Relaxed crystal structures

Ca2SiO4 (I4/mmm), relaxed in r2SCAN:
{"group": "I4/mmm", "cell": {"a": 3.567, "c": 11.638}, "sites": [["Ca", "4e", 0, 0, 0.3538], ["Si", "2a", 0, 0, 0], ["O", "4c", 0, 0.5, 0], ["O", "4e", 0, 0, 0.1553]]}

BeAl2O4 (P-3m1), relaxed in r2SCAN:
{"group": "P-3m1", "cell": {"a": 5.468, "c": 4.424}, "sites": [["Al", "3e", 0.5, 0, 0], ["Al", "1b", 0, 0, 0.5], ["Be", "2d", "1/3", "2/3", 0.5668], ["O", "2d", "1/3", "2/3", 0.2148], ["O", "6i", 0.1775, 0.8225, 0.7418]]}
